Relaxed point defects in B12Si2Mg (Cmc21)

Each is one defect in a periodic cell, named by the atoms that it adds and removes. Nearby atoms may have rearranged, and its site needn't be the most stable one. Unless it was free, the lattice is the bulk crystal's, which may come from another functional.

Mg in place of one Si atom (B72Mg7Si11, charge +2, atomic moments summing to 1.1 μB), loosely relaxed in r2SCAN:
90
Lattice="6.0981 0 -8.421 -3.0491 -5.4988 -8.421 -3.0491 5.4988 -8.421" pbc="T T T"
Mg 0.194 -0.803 -22.394
B 0.004 1.084 -20.612
Si -0.005 -0.971 -20.028
B 0.956 2.343 -19.683
B 0.954 -3.212 -18.272
B 2.057 2.282 -18.262
Mg 0.002 0.831 -18.202
B -0.004 -1.681 -18.116
Si -3.069 -0.896 -17.839
B -3.037 1.064 -17.348
B -1.458 -1.867 -17.131
B 1.447 -1.88 -17.13
B 1.622 3.505 -17.071
B 1.418 -3.617 -16.59
B -1.62 1.847 -16.588
B 1.646 1.823 -16.569
B -0.002 -1.101 -16.392
B 3.03 4.411 -16.385
Si 3.07 -4.519 -15.82
Si 0.005 0.933 -15.801
B -0.013 -3.85 -15.565
B -3.045 1.601 -15.564
B -0.993 -2.312 -15.476
B 0.983 -2.325 -15.476
B 3.068 1.581 -15.546
B 2.1 3.141 -15.446
B -3.997 -2.305 -14.052
B 2.087 -2.3 -14.08
B 4.004 -2.31 -14.074
B -2.096 -2.288 -14.047
Mg -0.026 -0.85 -13.976
B -0.964 3.185 -14.039
B 0.967 3.183 -14.026
B 3.052 -3.822 -13.903
B 0.001 1.659 -13.887
Si -0.004 -4.575 -13.566
Si -3.05 0.902 -13.618
Si 3.052 0.894 -13.608
B 3.051 -1.076 -13.15
B -3.05 -1.065 -13.114
B -0.001 4.429 -13.111
B -1.615 -3.609 -12.911
B 1.618 -3.615 -12.928
B -4.652 1.879 -12.916
B -1.451 1.875 -12.913
B 1.445 1.869 -12.904
B -4.457 -1.878 -12.368
B -1.631 -1.867 -12.375
B 1.629 -1.875 -12.41
B 4.46 -1.877 -12.393
B -1.427 3.633 -12.384
B 1.416 3.629 -12.377
B -0.006 1.087 -12.181
Si 0.016 -0.964 -11.607
B 3.037 -1.657 -11.458
B -3.043 -1.611 -11.352
B -0.009 3.887 -11.351
B -4.008 -3.168 -11.267
B -2.062 -3.164 -11.262
B 2.092 -3.163 -11.28
B -0.988 2.337 -11.273
B 0.964 2.335 -11.268
B -0.929 -3.19 -9.865
B 0.987 -3.211 -9.856
B 2.069 2.302 -9.854
Mg -3.07 -4.66 -9.788
Mg -0.004 0.844 -9.79
B -2.122 2.301 -9.849
B 0.048 -1.655 -9.703
B -3.103 3.831 -9.685
Si -3.038 -0.904 -9.418
B -3.046 1.051 -8.914
B 3.029 1.17 -8.878
B 1.439 -1.966 -8.692
B -1.414 -1.87 -8.723
B -1.631 3.625 -8.707
B -1.384 -3.615 -8.193
B -1.651 1.878 -8.178
B 1.606 1.901 -8.169
B 0.02 -1.065 -7.979
Mg 3.073 -0.753 -7.418
Si -0.013 0.984 -7.386
B -0.962 -2.33 -7.071
B 0.981 -2.335 -7.041
B -2.069 3.156 -7.05
Mg -0.174 -0.806 -5.552
B 0.002 1.68 -5.469
B -1.442 1.879 -4.485
B 0.006 1.088 -3.757
Si -0.008 -0.966 -3.185

Mg in place of one Si atom (B72Mg7Si11, charge +4), loosely relaxed in r2SCAN:
90
Lattice="6.0981 0 -8.421 -3.0491 -5.4988 -8.421 -3.0491 5.4988 -8.421" pbc="T T T"
Mg -0.257 -0.619 -22.571
B 0.008 1.046 -20.59
Si 0.024 -1.014 -20.095
B 0.981 2.277 -19.657
B 0.984 -3.237 -18.281
B 2.087 2.231 -18.283
Mg -0.177 0.742 -18.216
B 0.008 -1.688 -18.133
Si -3.033 -0.951 -17.845
B -3.069 1.014 -17.324
B -1.41 -1.922 -17.124
B 1.45 -1.884 -17.121
B 1.611 3.561 -17.143
B 1.319 -3.547 -16.611
B -1.65 1.847 -16.579
B 1.639 1.833 -16.604
B 3.059 4.206 -16.468
B -0.01 -1.09 -16.368
Si 0.021 0.96 -15.83
B 3.061 1.601 -15.55
B 0.04 -3.924 -15.547
B -0.946 -2.359 -15.463
Mg 3.046 -0.778 -15.515
B -3.076 1.58 -15.538
B 2.069 3.126 -15.474
B 0.973 -2.322 -15.433
B -2.115 -2.384 -14.052
B -4.012 -2.333 -14.056
B -0.938 3.142 -14.058
B 0.952 3.172 -14.06
B 2.066 -2.322 -14.03
B 4.043 -2.316 -14.015
Mg -0.816 -0.537 -14.016
B 0.019 1.659 -13.909
B 3.061 -3.714 -13.76
Si 0 -4.627 -13.614
Si -3.07 0.88 -13.605
Si 3.055 0.916 -13.509
B -3.043 -1.122 -13.133
B 3.053 -1.089 -13.075
B -0.003 4.391 -13.123
B -1.608 -3.67 -12.901
B 1.604 -3.655 -12.917
B -1.432 1.843 -12.915
B -4.645 1.851 -12.894
B 1.438 1.866 -12.917
B -4.458 -1.909 -12.396
B -1.624 -1.944 -12.372
B 1.638 -1.898 -12.369
B 4.476 -1.893 -12.354
B -1.408 3.57 -12.358
B 1.421 3.598 -12.397
B 0.02 1.052 -12.198
Si 0.029 -1.006 -11.672
B -3.039 -1.674 -11.402
B 3.052 -1.675 -11.357
B 0.009 3.847 -11.359
B -3.99 -3.212 -11.253
B 2.066 -3.204 -11.253
B -0.942 2.276 -11.268
B 0.988 2.307 -11.271
B -2.081 -3.229 -11.246
B -0.973 -3.239 -9.861
B -2.058 2.233 -9.857
B 2.113 2.274 -9.865
B 0.936 -3.228 -9.845
Mg 0.096 0.778 -9.806
B -0.005 -1.688 -9.711
B -3.031 3.757 -9.725
Mg -3.027 -4.737 -9.555
Si -3.044 -0.911 -9.564
Si 3.046 -0.963 -9.408
B 3.077 1.019 -8.921
B -3.032 1.055 -8.9
B -1.447 -1.893 -8.701
B 1.414 -1.923 -8.693
B -1.583 3.569 -8.713
B -1.317 -3.555 -8.181
B -1.613 1.843 -8.169
B 1.661 1.847 -8.175
B 0.017 -1.089 -7.953
Si 0.015 0.954 -7.399
B 0.965 -2.36 -7.037
B -0.957 -2.321 -7.019
B -2.052 3.147 -7.025
Mg 0.557 -0.658 -5.546
B -0.009 1.642 -5.472
B -1.422 1.856 -4.475
B 0.003 1.041 -3.737
Si -0.007 -0.989 -3.196

Mg in place of one Si atom (B72Mg7Si11, charge -2), loosely relaxed in r2SCAN:
90
Lattice="6.0981 0 -8.421 -3.0491 -5.4988 -8.421 -3.0491 5.4988 -8.421" pbc="T T T"
Mg 0.249 -0.728 -22.466
B -0.004 1.124 -20.633
Si -0.009 -0.936 -20.044
B 0.961 2.388 -19.706
B 0.952 -3.125 -18.252
B 2.091 2.319 -18.271
Mg -0.004 0.92 -18.204
B -0.001 -1.612 -18.112
Si -3.059 -0.881 -17.844
B -3.056 1.074 -17.346
B -1.453 -1.82 -17.127
B 1.449 -1.826 -17.13
B 1.665 3.619 -17.107
B 1.421 -3.56 -16.596
B -1.653 1.886 -16.583
B 1.659 1.892 -16.597
B 0 -1.042 -16.385
B 3.098 4.404 -16.408
Si 3.059 -4.539 -15.996
Si 0.005 0.993 -15.814
B -0.004 -3.795 -15.566
B -3.061 1.612 -15.565
B 3.069 1.629 -15.578
B -0.983 -2.274 -15.471
B 0.983 -2.286 -15.483
B 2.139 3.191 -15.479
B -3.988 -2.306 -14.065
B 2.085 -2.295 -14.099
B 3.976 -2.33 -14.109
B 3.031 -3.831 -13.97
B -2.098 -2.275 -14.047
Mg 0.024 -0.802 -13.974
B -0.977 3.21 -14.046
B 0.988 3.213 -14.041
B 0.008 1.691 -13.893
Si 3.05 0.919 -13.655
Si -0.005 -4.566 -13.587
Si -3.052 0.914 -13.62
B 3.056 -1.078 -13.206
B -3.062 -1.067 -13.11
B 0.013 4.432 -13.12
B -1.626 -3.608 -12.914
B 1.612 -3.587 -12.938
B -4.67 1.893 -12.944
B -1.435 1.891 -12.905
B 1.446 1.884 -12.905
B -4.465 -1.89 -12.372
B -1.659 -1.887 -12.373
B 4.479 -1.864 -12.43
B 1.617 -1.84 -12.422
B -1.384 3.619 -12.384
B 1.425 3.625 -12.375
B -0.002 1.094 -12.163
Si -0.082 -0.922 -11.592
B 3.059 -1.528 -11.464
B 2.097 -3.104 -11.284
B -3.056 -1.636 -11.343
B 0.01 3.869 -11.345
B -4.002 -3.2 -11.24
B -2.087 -3.203 -11.231
B -0.954 2.307 -11.236
B 0.963 2.313 -11.231
Mg 1.794 -0.154 -10.069
Mg 4.356 -0.098 -10.077
B -0.962 -3.216 -9.873
B -2.082 2.291 -9.873
B 0.963 -3.184 -9.834
B 2.085 2.379 -9.834
B -0.011 -1.691 -9.684
B -3.037 3.813 -9.706
Si -3.036 -0.882 -9.417
B -3.032 1.08 -8.93
B 3.043 1.222 -8.87
B -1.46 -1.899 -8.729
B 1.379 -1.886 -8.664
B -1.591 3.613 -8.728
B -1.411 -3.625 -8.202
B -1.629 1.889 -8.202
B 1.623 1.948 -8.171
B -0.055 -1.101 -7.974
Mg 3.054 -0.806 -7.671
Si -0.012 0.972 -7.571
B -0.997 -2.347 -7.074
B -2.042 3.163 -7.065
B 0.917 -2.314 -7.034
Mg -0.399 -0.66 -5.635
B 0.01 1.68 -5.528
B -1.427 1.879 -4.505
B 0.006 1.087 -3.753
Si 0.092 -0.937 -3.227

Mg in place of one Si atom (B72Mg7Si11, charge +3, atomic moments summing to 0.6 μB), loosely relaxed in r2SCAN:
90
Lattice="6.0981 0 -8.421 -3.0491 -5.4988 -8.421 -3.0491 5.4988 -8.421" pbc="T T T"
Mg -1.172 -0.054 -23.316
B 0.028 1.052 -20.579
Si 0.037 -0.991 -20.194
B 0.993 2.281 -19.643
B 0.987 -3.237 -18.278
Mg -0.173 0.686 -18.252
B 2.099 2.222 -18.27
B 0.022 -1.689 -18.16
Si -3.015 -0.966 -17.839
B -3.043 1.005 -17.327
B -1.385 -1.936 -17.112
B 1.458 -1.896 -17.117
B 1.637 3.56 -17.129
B 1.363 -3.564 -16.609
B -1.631 1.843 -16.578
B 1.663 1.846 -16.583
B 3.108 4.21 -16.469
B 0.012 -1.098 -16.355
Si 0.041 0.961 -15.831
B 0.071 -3.918 -15.525
Mg 2.998 -0.782 -15.499
B -3.057 1.563 -15.534
B 3.09 1.607 -15.535
B -0.92 -2.363 -15.439
B 1.003 -2.329 -15.421
B 2.134 3.142 -15.44
B -3.989 -2.354 -14.053
B -2.102 -2.402 -14.036
B 4.03 -2.352 -13.999
B 2.113 -2.35 -14.01
Mg -0.889 -0.487 -14.019
B -0.949 3.175 -14.049
B 0.972 3.193 -14.048
B 0.021 1.684 -13.915
B 3.087 -3.827 -13.802
Si -3.085 0.871 -13.588
Si -0.012 -4.602 -13.505
Si 3.067 0.915 -13.503
B -3.041 -1.138 -13.124
B 3.07 -1.098 -13.063
B 0.021 4.399 -13.105
B -1.614 -3.666 -12.875
B 1.637 -3.648 -12.883
B -4.643 1.845 -12.861
B -1.429 1.848 -12.92
B 1.448 1.879 -12.918
B -4.445 -1.923 -12.389
B -1.613 -1.946 -12.36
B 1.661 -1.908 -12.358
B -1.398 3.591 -12.362
B 1.44 3.598 -12.383
B 4.501 -1.907 -12.341
B 0.03 1.059 -12.205
Si 0.052 -1.001 -11.686
B -3.031 -1.685 -11.392
B 0.023 3.84 -11.352
B 3.077 -1.658 -11.331
B -0.938 2.276 -11.272
B 0.99 2.305 -11.266
B -3.979 -3.22 -11.243
B -2.07 -3.231 -11.232
B 2.108 -3.193 -11.241
B -0.949 -3.241 -9.864
B -2.045 2.221 -9.85
B 2.124 2.27 -9.857
B 0.966 -3.223 -9.842
Mg 0.075 0.785 -9.8
B 0.013 -1.685 -9.716
B -3.01 3.734 -9.708
Si -3.036 -0.916 -9.554
Mg -3.031 -4.744 -9.542
Si 3.065 -0.956 -9.407
B 3.092 1.02 -8.913
B -3.021 1.051 -8.885
B -1.434 -1.901 -8.706
B 1.431 -1.924 -8.686
B -1.558 3.552 -8.7
B -1.283 -3.561 -8.195
B -1.586 1.835 -8.155
B 1.686 1.834 -8.156
B 0.029 -1.1 -7.959
Si 0.048 0.927 -7.378
B 0.983 -2.36 -7.038
B -0.959 -2.347 -7.034
B -2.024 3.155 -6.997
Mg 0.143 -0.856 -5.515
B 0.012 1.608 -5.452
B -1.405 1.847 -4.465
B 0.019 1.029 -3.716
Si 0.027 -0.989 -3.145

Mg in place of one Si atom (B72Mg7Si11, charge +1, atomic moments summing to 0.6 μB), loosely relaxed in r2SCAN:
90
Lattice="6.0981 0 -8.421 -3.0491 -5.4988 -8.421 -3.0491 5.4988 -8.421" pbc="T T T"
Mg 0.146 -0.825 -22.398
B 0.002 1.096 -20.602
Si -0.002 -0.954 -20.014
B 0.964 2.359 -19.681
B 0.96 -3.196 -18.266
B 2.075 2.299 -18.261
Mg -0.006 0.865 -18.193
B -0.001 -1.674 -18.11
Si -3.054 -0.901 -17.835
B -3.051 1.056 -17.339
B -1.45 -1.871 -17.128
B 1.447 -1.87 -17.125
B 1.654 3.557 -17.09
B 1.423 -3.612 -16.584
B -1.647 1.849 -16.577
B 1.653 1.852 -16.578
B -0.001 -1.094 -16.388
B 3.062 4.402 -16.385
Si 3.067 -4.535 -15.811
Si 0.003 0.952 -15.806
B -0.003 -3.856 -15.567
B -3.066 1.587 -15.554
B 3.07 1.593 -15.553
B -0.985 -2.317 -15.474
B 0.985 -2.322 -15.473
B 2.119 3.152 -15.462
B -3.993 -2.302 -14.052
B 2.084 -2.301 -14.074
B 3.992 -2.315 -14.075
B -2.093 -2.289 -14.043
Mg -0.023 -0.836 -13.978
B -0.975 3.194 -14.042
B 0.973 3.198 -14.036
B 3.046 -3.825 -13.896
B 0.003 1.672 -13.894
Si -0.004 -4.581 -13.573
Si -3.051 0.899 -13.607
Si 3.053 0.903 -13.614
B 3.052 -1.074 -13.155
B -3.047 -1.066 -13.108
B -0.001 4.431 -13.113
B -1.614 -3.613 -12.908
B 1.612 -3.609 -12.917
B -4.655 1.882 -12.913
B -1.444 1.877 -12.912
B 1.449 1.878 -12.912
B -4.458 -1.873 -12.369
B -1.632 -1.873 -12.369
B 1.631 -1.866 -12.403
B 4.465 -1.874 -12.4
B -1.416 3.629 -12.379
B 1.419 3.635 -12.379
B 0.003 1.088 -12.185
Si 0.007 -0.965 -11.601
B 3.048 -1.631 -11.461
B -0.002 3.887 -11.351
B -4.01 -3.165 -11.268
B -2.07 -3.177 -11.254
B 2.092 -3.14 -11.265
B -3.044 -1.614 -11.348
B -0.97 2.328 -11.267
B 0.973 2.34 -11.27
B -0.952 -3.207 -9.854
B 2.083 2.304 -9.852
Mg -3.173 -4.694 -9.781
B 0.973 -3.202 -9.835
Mg 0.072 0.821 -9.782
B -2.096 2.29 -9.848
B 0.021 -1.677 -9.683
B -3.066 3.82 -9.686
Si -3.043 -0.902 -9.411
B -3.042 1.057 -8.915
B 3.049 1.159 -8.897
B -1.442 -1.889 -8.713
B 1.401 -1.944 -8.667
B -1.605 3.614 -8.706
B -1.408 -3.634 -8.185
B -1.636 1.87 -8.176
B 1.622 1.889 -8.167
B -0.012 -1.098 -7.965
Mg 3.049 -0.79 -7.621
Si -0.014 0.968 -7.387
B -0.99 -2.348 -7.061
B 0.94 -2.353 -7.036
B -2.05 3.156 -7.05
Mg -0.153 -0.824 -5.563
B 0.004 1.68 -5.471
B -1.441 1.882 -4.489
B 0.004 1.085 -3.758
Si 0.009 -0.968 -3.185

Mg in place of one Si atom (B72Mg7Si11, charge -1, atomic moments summing to 0.6 μB), loosely relaxed in r2SCAN:
90
Lattice="6.0981 0 -8.421 -3.0491 -5.4988 -8.421 -3.0491 5.4988 -8.421" pbc="T T T"
Mg 0.84 -0.453 -22.515
B -0.022 1.114 -20.652
Si -0.032 -0.953 -20.123
B 0.94 2.374 -19.707
B 0.95 -3.122 -18.262
B 2.069 2.299 -18.277
Mg -0.014 0.855 -18.222
B -0.001 -1.61 -18.143
Si -3.078 -0.885 -17.844
B -3.054 1.067 -17.343
B -1.456 -1.821 -17.139
B 1.449 -1.821 -17.142
B 1.64 3.559 -17.088
B 1.414 -3.544 -16.604
B -1.646 1.859 -16.572
B 1.642 1.865 -16.589
B -0.002 -1.042 -16.399
B 3.049 4.424 -16.398
Si 3.04 -4.513 -16.023
Si 0.001 0.972 -15.81
B -0.002 -3.79 -15.567
B -3.063 1.609 -15.563
B 3.056 1.629 -15.571
B -0.977 -2.271 -15.48
B 0.974 -2.277 -15.491
B 2.106 3.189 -15.443
B -3.97 -2.336 -14.07
B -2.085 -2.281 -14.052
B 2.07 -2.288 -14.104
B 3.961 -2.341 -14.114
B 3.003 -3.812 -13.987
Mg 0.014 -0.813 -13.971
B -0.968 3.181 -14.037
B 0.965 3.185 -14.035
B 0.002 1.662 -13.88
Si -0.005 -4.581 -13.584
Si -3.036 0.928 -13.604
Si 3.033 0.93 -13.643
B 3.047 -1.083 -13.202
B -3.055 -1.082 -13.108
B 0.008 4.41 -13.115
B -4.687 1.886 -12.951
B -1.616 -3.615 -12.915
B 1.6 -3.587 -12.942
B -1.429 1.878 -12.885
B 1.432 1.873 -12.889
B -4.46 -1.908 -12.37
B -1.651 -1.895 -12.371
B 4.469 -1.881 -12.431
B 1.61 -1.846 -12.423
B -1.385 3.599 -12.377
B 1.409 3.602 -12.373
B -0.007 1.074 -12.143
Si -0.075 -0.931 -11.579
B 3.053 -1.539 -11.463
B 2.098 -3.115 -11.286
B -3.049 -1.645 -11.338
B 0.002 3.849 -11.336
B -3.989 -3.206 -11.239
B -2.074 -3.207 -11.23
B -0.964 2.296 -11.222
B 0.952 2.298 -11.221
Mg 1.797 -0.129 -10.077
Mg 4.376 -0.052 -10.132
B -0.939 -3.213 -9.873
B -2.111 2.295 -9.871
B 0.979 -3.203 -9.833
B 2.089 2.378 -9.841
B 0.029 -1.686 -9.68
B -3.077 3.827 -9.724
Si -3.023 -0.885 -9.417
B -3.041 1.076 -8.925
B 3.053 1.216 -8.867
B -1.427 -1.884 -8.727
B -1.633 3.631 -8.728
B 1.419 -1.94 -8.638
B -1.403 -3.612 -8.205
B -1.647 1.906 -8.2
B 1.631 1.953 -8.18
B -0.013 -1.085 -7.961
Si -0.003 0.992 -7.588
Mg 3.056 -0.757 -7.497
B -0.969 -2.34 -7.065
B -2.087 3.174 -7.054
B 0.936 -2.324 -7.001
Mg -0.77 -0.488 -5.668
B 0.033 1.682 -5.539
B -1.416 1.87 -4.507
B 0.016 1.079 -3.757
Si 0.087 -0.955 -3.281

Mg in place of one B atom (B71Mg7Si12, charge +1), loosely relaxed in r2SCAN:
90
Lattice="6.0981 0 -8.421 -3.0491 -5.4988 -8.421 -3.0491 5.4988 -8.421" pbc="T T T"
Mg 0.117 -0.824 -22.448
B 1.417 1.876 -21.331
B -0.011 1.079 -20.607
Si -0.001 -0.953 -20.022
B 0.976 2.314 -19.683
B 2.154 2.253 -18.316
B 0.926 -3.204 -18.235
Mg 0.002 0.854 -18.207
B -0.015 -1.649 -18.09
Si -3.012 -0.88 -17.875
B -3.026 1.107 -17.325
B 1.401 -1.876 -17.086
B -1.458 -1.835 -17.116
B 1.68 3.551 -17.134
B 1.33 -3.629 -16.562
B 1.825 1.794 -16.623
B -1.607 1.937 -16.581
B 3.103 4.386 -16.44
B -0.034 -1.049 -16.348
Si 2.976 -4.549 -15.896
Si 0.113 1.01 -15.827
B 3.339 1.544 -15.584
B -3.042 1.634 -15.553
B -0.111 -3.863 -15.549
Mg 3.05 -0.771 -15.515
B 2.258 3.117 -15.488
B -1.024 -2.285 -15.447
B 0.904 -2.306 -15.42
B -0.902 3.191 -14.091
B 1.055 3.195 -14.083
B -3.982 -2.267 -14.033
B -2.136 -2.312 -14.012
B 2.046 -2.316 -14.016
B 3.992 -2.329 -14.026
Mg -0.85 -0.454 -14.019
B 3.03 -3.846 -13.918
B 0.064 1.715 -13.929
Si 0.027 -4.548 -13.597
Si -3.065 0.947 -13.602
Si 3.075 0.928 -13.507
B 0.046 4.437 -13.163
B -3.042 -1.061 -13.076
B 3.048 -1.079 -13.073
B -1.403 1.904 -12.951
B -1.628 -3.629 -12.895
B 1.611 -3.604 -12.891
B 1.465 1.902 -12.907
B 1.64 -1.87 -12.354
B 4.45 -1.896 -12.384
B -1.389 3.64 -12.427
B 1.448 3.639 -12.405
B -4.468 -1.869 -12.346
B -1.625 -1.9 -12.342
B 0.03 1.113 -12.209
Si 0.038 -0.945 -11.66
B -3.052 -1.667 -11.359
B 0.02 3.914 -11.402
B 2.082 -3.159 -11.251
B 3.062 -1.634 -11.317
B -0.935 2.361 -11.306
B 0.969 2.365 -11.267
B -4.032 -3.188 -11.192
B -2.089 -3.189 -11.231
B -2.044 2.28 -9.905
Mg -2.208 -5.083 -9.835
B -0.925 -3.153 -9.84
B 0.954 -3.155 -9.833
Mg -0.084 0.86 -9.758
B 2.053 2.329 -9.837
B -3.009 3.757 -9.778
B -0.013 -1.617 -9.69
Si -3.058 -0.921 -9.539
Si 3.079 -0.914 -9.368
B -2.882 1.026 -9.017
B 2.972 1.075 -8.883
B -1.578 3.644 -8.773
B -1.458 -1.893 -8.699
B 1.419 -1.815 -8.69
B -1.417 -3.614 -8.155
B 1.479 1.973 -8.161
B -0.096 -1.035 -7.942
Si -0.535 1.156 -7.314
B -1.918 3.181 -7.115
B -0.98 -2.315 -7.019
B 0.945 -2.288 -7.038
Mg 0.942 -0.346 -5.765
B -0.041 1.712 -5.427
B -1.439 1.911 -4.426
B -0.021 1.081 -3.725
Si -0.039 -0.98 -3.327

Mg in place of one B atom (B71Mg7Si12, charge +3), loosely relaxed in r2SCAN:
90
Lattice="6.0981 0 -8.421 -3.0491 -5.4988 -8.421 -3.0491 5.4988 -8.421" pbc="T T T"
Mg -0.034 -0.8 -22.392
B 0.011 1.102 -20.612
Si 0.03 -0.949 -20.024
B 0.954 2.359 -19.689
B 0.983 -3.187 -18.273
B 2.032 2.338 -18.291
Mg -0.042 0.856 -18.215
B 0.028 -1.638 -18.117
Si -3.046 -0.923 -17.834
B -3.041 1.063 -17.316
B 1.447 -1.871 -17.114
B -1.413 -1.836 -17.149
B 1.619 3.632 -17.126
B 1.404 -3.632 -16.594
B -1.608 1.892 -16.597
B 1.732 1.866 -16.625
B 0.011 -1.053 -16.385
B 3.034 4.439 -16.361
Si 3.044 -4.518 -15.807
Si 0.072 0.994 -15.81
B 3.229 1.716 -15.687
B -0.038 -3.894 -15.577
Mg 3.038 -0.706 -15.553
B -3.028 1.614 -15.558
B -0.961 -2.292 -15.491
B 0.965 -2.31 -15.462
B 2.111 3.201 -15.48
B -3.987 -2.276 -14.062
B -2.085 -2.301 -14.055
B -0.925 3.213 -14.06
B 0.983 3.213 -14.061
B 2.073 -2.298 -14.035
B 4.035 -2.308 -14.023
Mg -0.356 -0.699 -13.973
B 3.066 -3.816 -13.895
B 0.029 1.699 -13.899
Si 0.012 -4.587 -13.607
Si -3.036 0.914 -13.618
Si 3.115 0.964 -13.52
B -3.019 -1.062 -13.126
B 3.07 -1.057 -13.106
B 0.03 4.449 -13.125
B -1.571 -3.612 -12.894
B 1.615 -3.602 -12.923
B -4.636 1.885 -12.901
B -1.414 1.887 -12.92
B 1.458 1.907 -12.919
B -4.439 -1.861 -12.387
B -1.596 -1.877 -12.372
B 4.487 -1.859 -12.369
B 1.641 -1.847 -12.388
B -1.382 3.641 -12.387
B 1.44 3.64 -12.38
B 0.03 1.103 -12.169
Si 0.052 -0.936 -11.615
B -3.017 -1.64 -11.408
B 3.054 -1.588 -11.356
B 0.025 3.893 -11.365
B -3.984 -3.157 -11.262
B -2.038 -3.166 -11.256
B 2.083 -3.148 -11.282
B -0.929 2.361 -11.283
B 1.002 2.334 -11.247
B -2.168 2.296 -9.966
B 0.959 -3.199 -9.853
B 2.124 2.324 -9.895
Mg -3.031 -4.672 -9.769
B -0.941 -3.199 -9.849
B 0.023 -1.664 -9.707
Mg -0.504 0.76 -9.703
B -3.025 3.816 -9.671
Si -3.051 -0.89 -9.575
Si 3.063 -0.886 -9.419
B -3.003 1.091 -9.069
B 3.055 1.082 -8.948
B -1.425 -1.859 -8.72
B 1.466 -1.872 -8.721
B -1.633 3.636 -8.646
B 1.651 1.97 -8.251
B -1.401 -3.621 -8.166
B 0.038 -1.084 -7.971
Si 0.397 0.849 -7.263
B -0.948 -2.317 -7.066
B 1.014 -2.324 -7.053
B -2.051 3.26 -7.015
Mg 0.064 -0.937 -5.489
B 0.043 1.678 -5.452
B -1.383 1.9 -4.48
B 0.04 1.09 -3.74
Si 0.037 -0.968 -3.14

Mg in place of one B atom (B71Mg7Si12, charge -1), loosely relaxed in r2SCAN:
90
Lattice="6.0981 0 -8.421 -3.0491 -5.4988 -8.421 -3.0491 5.4988 -8.421" pbc="T T T"
B 1.405 1.895 -21.34
B -0.014 1.112 -20.613
Si 0.005 -0.916 -20.127
B 0.958 2.354 -19.703
B 2.067 2.3 -18.311
B 0.928 -3.191 -18.242
Mg 0.082 0.823 -18.23
B -0.028 -1.653 -18.142
Si -3.084 -0.895 -17.986
B -3.057 1.057 -17.325
B 1.534 3.625 -17.194
B -1.476 -1.859 -17.126
B 1.413 -1.866 -17.123
B 1.386 -3.611 -16.563
B -1.642 1.862 -16.57
B 1.592 1.857 -16.647
B -0.019 -1.07 -16.396
B 2.973 4.404 -16.438
Si 2.98 -4.618 -15.762
Si -0.004 0.964 -15.831
B 2.981 1.673 -15.616
B 1.88 3.18 -15.598
B -0.033 -3.867 -15.548
B -0.97 -2.297 -15.457
B 0.953 -2.312 -15.477
Mg -3.501 -0.848 -15.549
B -3.062 1.597 -15.546
Mg 3.297 3.747 -14.196
B 2.084 -2.286 -14.062
B 3.977 -2.293 -14.056
B -0.994 3.198 -14.053
B 0.871 3.204 -14.129
Mg 0.109 -0.808 -13.958
B 3.026 -3.829 -13.907
B -2.015 -2.278 -13.931
B -3.795 -2.232 -13.891
B -0.018 1.664 -13.901
Si 3.051 0.934 -13.682
Si 0.007 -4.594 -13.613
Si -3.046 0.929 -13.49
B -0.012 4.431 -13.159
B 3.046 -1.041 -13.126
B 1.602 -3.605 -12.913
B -2.936 -1.05 -12.936
B -1.436 1.899 -12.903
B 1.433 1.89 -12.94
B -1.564 -3.636 -12.843
B 1.419 3.623 -12.452
B 1.64 -1.861 -12.382
B 4.449 -1.858 -12.396
B -1.425 3.641 -12.396
B -1.559 -1.891 -12.262
B -4.38 -1.841 -12.285
B 0.002 1.095 -12.178
Si 0.044 -0.957 -11.547
B 3.035 -1.588 -11.367
B 0.014 3.884 -11.433
B 2.079 -3.153 -11.263
B 0.97 2.34 -11.28
B -0.962 2.353 -11.277
B -4.006 -3.172 -11.224
B -2.056 -3.208 -11.193
B -2.986 -1.641 -11.238
B -0.98 -3.233 -9.795
B 0.956 -3.206 -9.819
B -2.087 2.313 -9.842
B 2.056 2.315 -9.843
Mg -3.208 -4.728 -9.721
Mg -0.169 0.857 -9.746
B -3.086 3.842 -9.717
B -0.017 -1.697 -9.644
Si -3.051 -0.9 -9.354
Si 2.998 -0.886 -9.427
B -3.056 1.077 -8.92
B 3.012 1.083 -8.897
B -1.459 -1.907 -8.667
B 1.421 -1.886 -8.674
B -1.685 3.639 -8.75
B -1.686 1.934 -8.164
B 1.598 1.891 -8.154
B -1.458 -3.662 -8.136
B -0.023 -1.104 -7.934
Si -0.071 1.028 -7.366
B -0.993 -2.356 -7.035
B 0.955 -2.351 -7.027
Mg -0.057 -0.802 -5.575
B 0.046 1.708 -5.421
B -1.409 1.932 -4.484
B 0.01 1.085 -3.729
Si -0.009 -0.967 -3.196
